Relaxed structures: I-42d ZnSnAs2(110) on Pnma CaH2(100)

2 cells of ZnSnAs2(110) on 4 of CaH2(100), with [1-1-1] along [010]; the film is strained by +4.0% and −4.9% in the plane and +1.3% along its normal. The learned potential PET-MAD placed the film on the substrate, for up to three pairs of terminations. DFT then relaxed up to 6 Å on each side of the interface, with the rest of the substrate held and the rest of the film rigid, and the same atoms of each slab alone.

The interface (44 As, 56 Ca, 112 H, 22 Sn and 22 Zn atoms), relaxed in r2SCAN+rVV10:
256
Lattice="-7.0857 0 0 -3.5428 -13.5263 0 0 0 56" pbc="T T F"
H -7.968 -7.999 6.851
H -4.426 -7.999 6.851
H -4.426 -1.236 6.851
H -0.883 -1.236 6.851
H -7.971 -10.752 7.086
H -4.429 -10.752 7.086
H -7.971 -3.989 7.086
H -4.429 -3.989 7.086
Ca -6.199 -9.296 7.692
Ca -2.656 -9.296 7.692
Ca -6.199 -2.533 7.692
Ca -2.656 -2.533 7.692
Ca -7.971 -12.807 8.029
Ca -4.428 -12.807 8.029
Ca -7.971 -6.044 8.029
Ca -4.428 -6.044 8.029
H -6.2 -7.183 8.58
H -2.657 -7.183 8.58
H -6.2 -0.42 8.58
H -2.657 -0.42 8.58
H -9.741 -11.331 9.178
H -6.198 -11.331 9.178
H -6.198 -4.567 9.178
H -2.655 -4.567 9.178
H -7.973 -8.927 9.525
H -4.43 -8.927 9.525
H -4.43 -2.164 9.525
H -0.887 -2.164 9.525
H -7.972 -13.039 10.258
H -4.43 -13.039 10.258
H -7.972 -6.276 10.258
H -4.43 -6.276 10.258
Ca -6.202 -7.537 10.785
Ca -2.659 -7.537 10.785
Ca -6.202 -0.774 10.785
Ca -2.659 -0.774 10.785
Ca -7.972 -10.886 10.871
Ca -4.429 -10.886 10.871
Ca -7.972 -4.123 10.871
Ca -4.429 -4.123 10.871
H -6.2 -9.669 11.478
H -2.657 -9.669 11.478
H -6.2 -2.906 11.478
H -2.657 -2.906 11.478
H -9.743 -12.338 12.137
H -6.2 -12.338 12.137
H -6.2 -5.575 12.137
H -2.657 -5.575 12.137
H -7.971 -7.952 12.454
H -4.428 -7.952 12.454
H -4.428 -1.189 12.454
H -0.886 -1.189 12.454
H -7.971 -10.632 13.141
H -4.428 -10.632 13.141
H -7.971 -3.869 13.141
H -4.428 -3.869 13.141
Ca -6.2 -9.386 13.705
Ca -2.657 -9.386 13.705
Ca -6.2 -2.622 13.705
Ca -2.657 -2.622 13.705
Ca -7.971 -12.767 13.828
Ca -4.428 -12.767 13.828
Ca -7.971 -6.004 13.828
Ca -4.428 -6.004 13.828
H -6.2 -7.25 14.393
H -2.657 -7.25 14.393
H -6.2 -0.487 14.393
H -2.657 -0.487 14.393
H -9.743 -11.333 15.079
H -6.2 -11.333 15.079
H -6.2 -4.57 15.079
H -2.657 -4.57 15.079
H -7.971 -8.956 15.396
H -4.428 -8.956 15.396
H -4.428 -2.193 15.396
H -0.886 -2.193 15.396
H -7.971 -13.039 16.083
H -4.428 -13.039 16.083
H -7.971 -6.276 16.083
H -4.428 -6.276 16.083
Ca -6.2 -7.523 16.647
Ca -2.657 -7.523 16.647
Ca -6.2 -0.759 16.647
Ca -2.657 -0.759 16.647
Ca -7.971 -10.904 16.77
Ca -4.428 -10.904 16.77
Ca -7.971 -4.141 16.77
Ca -4.428 -4.141 16.77
H -6.2 -9.658 17.335
H -2.657 -9.658 17.335
H -6.2 -2.894 17.335
H -2.657 -2.894 17.335
H -9.743 -12.338 18.022
H -6.2 -12.338 18.022
H -6.2 -5.575 18.022
H -2.657 -5.575 18.022
H -7.971 -7.952 18.339
H -4.428 -7.952 18.339
H -4.428 -1.189 18.339
H -0.886 -1.189 18.339
H -7.971 -10.632 19.025
H -4.428 -10.632 19.025
H -7.971 -3.869 19.025
H -4.428 -3.869 19.025
Ca -6.2 -9.386 19.59
Ca -2.657 -9.386 19.59
Ca -6.2 -2.622 19.59
Ca -2.657 -2.622 19.59
Ca -7.971 -12.767 19.713
Ca -4.428 -12.767 19.713
Ca -7.971 -6.004 19.713
Ca -4.428 -6.004 19.713
H -6.2 -7.25 20.277
H -2.657 -7.25 20.277
H -6.2 -0.487 20.277
H -2.657 -0.487 20.277
H -9.743 -11.333 20.964
H -6.2 -11.333 20.964
H -6.2 -4.57 20.964
H -2.657 -4.57 20.964
H -7.971 -8.956 21.281
H -4.428 -8.956 21.281
H -4.428 -2.193 21.281
H -0.886 -2.193 21.281
H -7.977 -13.046 22.037
H -4.415 -13.038 21.999
H -8.036 -6.283 22.024
H -4.399 -6.299 21.965
Ca -2.689 -7.6 22.522
Ca -6.211 -7.43 22.53
Ca -6.199 -0.813 22.536
Ca -7.974 -10.876 22.604
Ca -4.444 -10.884 22.59
Ca -7.954 -4.087 22.586
Ca -2.638 -0.733 22.603
Ca -4.411 -4.154 22.669
H -6.201 -9.596 23.076
H -2.679 -9.755 23.194
H -6.17 -2.926 23.196
H -2.676 -2.85 23.266
H -6.197 -5.354 23.612
H -6.2 -12.105 23.796
H -9.753 -12.386 23.988
H -2.765 -5.712 23.961
H -0.715 -1.231 24.14
H -8.278 -8.146 24.244
H -4.158 -8.127 24.363
H -4.805 -1.239 24.384
H -6.23 -7.3 24.797
H -8.056 -3.894 24.781
H -7.987 -10.653 24.898
H -4.444 -10.647 24.89
H -4.28 -3.923 24.993
Ca -6.211 -9.394 25.236
H -2.665 -0.477 25.159
Ca -7.964 -6.094 25.309
Ca -4.488 -12.803 25.419
Ca -7.935 -12.814 25.473
Ca -2.668 -9.498 25.464
Ca -6.211 -2.927 25.485
Ca -2.546 -2.572 25.534
Ca -4.556 -6.149 25.58
H -6.322 -5.038 26.062
H -2.553 -7.453 26.555
H -6.298 -11.405 26.674
H -0.528 -1.266 26.659
H -5.155 -4.585 27.11
H -8.283 -12.183 27.612
As -9.778 -11.723 27.658
As -6.453 -7.933 27.781
As -1.662 -4.604 27.848
As -4.431 -1.421 27.835
Zn -6.799 -0.64 28.03
Zn -8.859 -7.083 28.071
Sn -5.557 -10.516 28.271
Sn -4.102 -3.965 28.39
Zn -9.551 -10.767 29.936
As -2.833 -8.264 29.912
Zn -7.857 -3.927 30.008
As -0.921 -1.445 29.983
Sn -3.366 -0.464 30.049
Sn -5.297 -7.29 30.055
As -7.175 -11.4 30.175
As -5.532 -4.709 30.379
As -3.665 -11.444 32.012
As -1.924 -4.711 32.044
Sn -8.785 -7.332 32.107
Zn -6.032 -10.721 32.189
As -6.319 -8.258 32.248
As -4.464 -1.452 32.213
Sn -6.93 -0.52 32.159
Zn -4.238 -3.907 32.253
As -7.136 -11.637 34.149
As -5.364 -4.874 34.149
Sn -9.602 -10.694 34.244
Zn -5.193 -7.331 34.242
Sn -7.83 -3.931 34.244
Zn -3.422 -0.568 34.242
As -2.833 -8.087 34.329
As -1.062 -1.324 34.329
As -6.378 -8.087 36.248
As -4.607 -1.323 36.248
Sn -6.059 -10.694 36.333
Zn -8.738 -7.327 36.336
Sn -4.287 -3.931 36.333
Zn -6.966 -0.564 36.336
As -3.593 -11.636 36.427
As -1.821 -4.873 36.427
As -2.707 -8.255 38.339
As -0.936 -1.492 38.339
Zn -9.622 -10.712 38.432
Sn -5.173 -7.313 38.434
Zn -7.85 -3.949 38.432
Sn -3.402 -0.55 38.434
As -7.262 -11.468 38.519
As -5.49 -4.705 38.519
As -3.721 -11.468 40.438
As -1.95 -4.705 40.438
Zn -6.081 -10.709 40.526
Sn -8.716 -7.313 40.522
Zn -4.309 -3.946 40.526
Sn -6.945 -0.549 40.522
As -6.25 -8.255 40.616
As -4.479 -1.491 40.616
As -7.136 -11.637 42.529
As -5.364 -4.874 42.529
Sn -9.602 -10.694 42.624
Zn -5.193 -7.331 42.622
Sn -7.83 -3.931 42.624
Zn -3.422 -0.568 42.622
As -2.833 -8.087 42.708
As -1.062 -1.324 42.708
As -6.364 -8.079 44.619
As -4.593 -1.316 44.619
Sn -6.062 -10.688 44.704
Zn -8.722 -7.318 44.69
Sn -4.291 -3.924 44.704
Zn -6.951 -0.555 44.69
As -3.589 -11.616 44.823
As -1.817 -4.853 44.823
As -2.708 -8.275 46.699
As -0.937 -1.512 46.699
Sn -5.158 -7.297 46.828
Sn -3.386 -0.533 46.828
As -7.273 -11.455 46.877
Zn -9.675 -10.75 46.931
As -5.501 -4.692 46.877
Zn -7.903 -3.987 46.931
Zn -5.71 -10.501 48.471
Sn -8.461 -6.989 48.514
Zn -3.938 -3.738 48.471
Sn -6.689 -0.226 48.514
As -6.142 -8.092 49.111
As -4.37 -1.329 49.111
As -3.508 -11.316 49.159
As -1.736 -4.553 49.159

The strained slab of I-42d ZnSnAs2(110) alone (44 As, 22 Sn and 22 Zn atoms), relaxed in r2SCAN+rVV10:
88
Lattice="-7.0857 0 0 -3.5428 -13.5263 0 0 0 34.56" pbc="T T F"
As -3.405 -11.436 6.534
As -1.634 -4.673 6.534
As -6.203 -7.992 6.606
As -4.431 -1.228 6.605
Sn -5.688 -10.505 7.204
Sn -3.917 -3.741 7.203
Zn -8.419 -6.982 7.267
Zn -6.647 -0.219 7.267
Zn -9.707 -10.719 8.775
As -2.699 -8.228 8.835
Zn -7.935 -3.956 8.775
As -0.928 -1.465 8.835
Sn -5.159 -7.277 8.889
Sn -3.387 -0.514 8.888
As -7.299 -11.44 8.999
As -5.528 -4.676 8.999
As -3.695 -11.451 10.889
As -1.924 -4.688 10.889
Zn -6.062 -10.671 11.019
Sn -8.716 -7.295 11.014
Zn -4.291 -3.907 11.02
Sn -6.945 -0.532 11.014
As -6.245 -8.21 11.084
As -4.473 -1.446 11.083
As -7.142 -11.611 13.001
As -5.371 -4.848 13.001
Sn -9.608 -10.668 13.096
Zn -5.2 -7.305 13.094
Sn -7.837 -3.905 13.096
Zn -3.428 -0.542 13.094
As -2.84 -8.061 13.181
As -1.068 -1.298 13.181
As -6.385 -8.06 15.1
As -4.613 -1.297 15.1
Sn -6.066 -10.668 15.185
Zn -8.745 -7.301 15.188
Sn -4.294 -3.905 15.185
Zn -6.973 -0.538 15.188
As -3.599 -11.61 15.279
As -1.828 -4.847 15.279
As -2.714 -8.229 17.191
As -0.942 -1.466 17.191
Zn -9.628 -10.686 17.284
Sn -5.18 -7.287 17.286
Zn -7.857 -3.923 17.284
Sn -3.408 -0.524 17.286
As -7.268 -11.442 17.371
As -5.497 -4.679 17.371
As -3.728 -11.442 19.29
As -1.956 -4.679 19.29
Zn -6.087 -10.683 19.378
Sn -8.723 -7.287 19.374
Zn -4.316 -3.92 19.378
Sn -6.951 -0.523 19.374
As -6.257 -8.228 19.468
As -4.485 -1.465 19.468
As -7.142 -11.611 21.381
As -5.371 -4.848 21.381
Sn -9.608 -10.668 21.476
Zn -5.2 -7.305 21.474
Sn -7.837 -3.905 21.476
Zn -3.428 -0.542 21.474
As -2.84 -8.061 21.56
As -1.068 -1.298 21.56
As -6.371 -8.053 23.471
Zn -8.729 -7.292 23.542
As -4.599 -1.29 23.471
Zn -6.957 -0.529 23.542
Sn -6.069 -10.662 23.556
Sn -4.297 -3.898 23.556
As -3.595 -11.59 23.675
As -1.824 -4.827 23.675
As -2.715 -8.249 25.551
As -0.944 -1.486 25.551
As -7.279 -11.429 25.729
Sn -5.164 -7.271 25.68
As -5.508 -4.666 25.729
Sn -3.393 -0.507 25.68
Zn -9.681 -10.724 25.782
Zn -7.91 -3.961 25.782
Zn -5.716 -10.475 27.323
Zn -3.945 -3.711 27.323
Sn -8.467 -6.963 27.366
Sn -6.696 -0.2 27.366
As -3.514 -11.29 28.011
As -6.148 -8.066 27.962
As -1.743 -4.526 28.011
As -4.377 -1.302 27.962
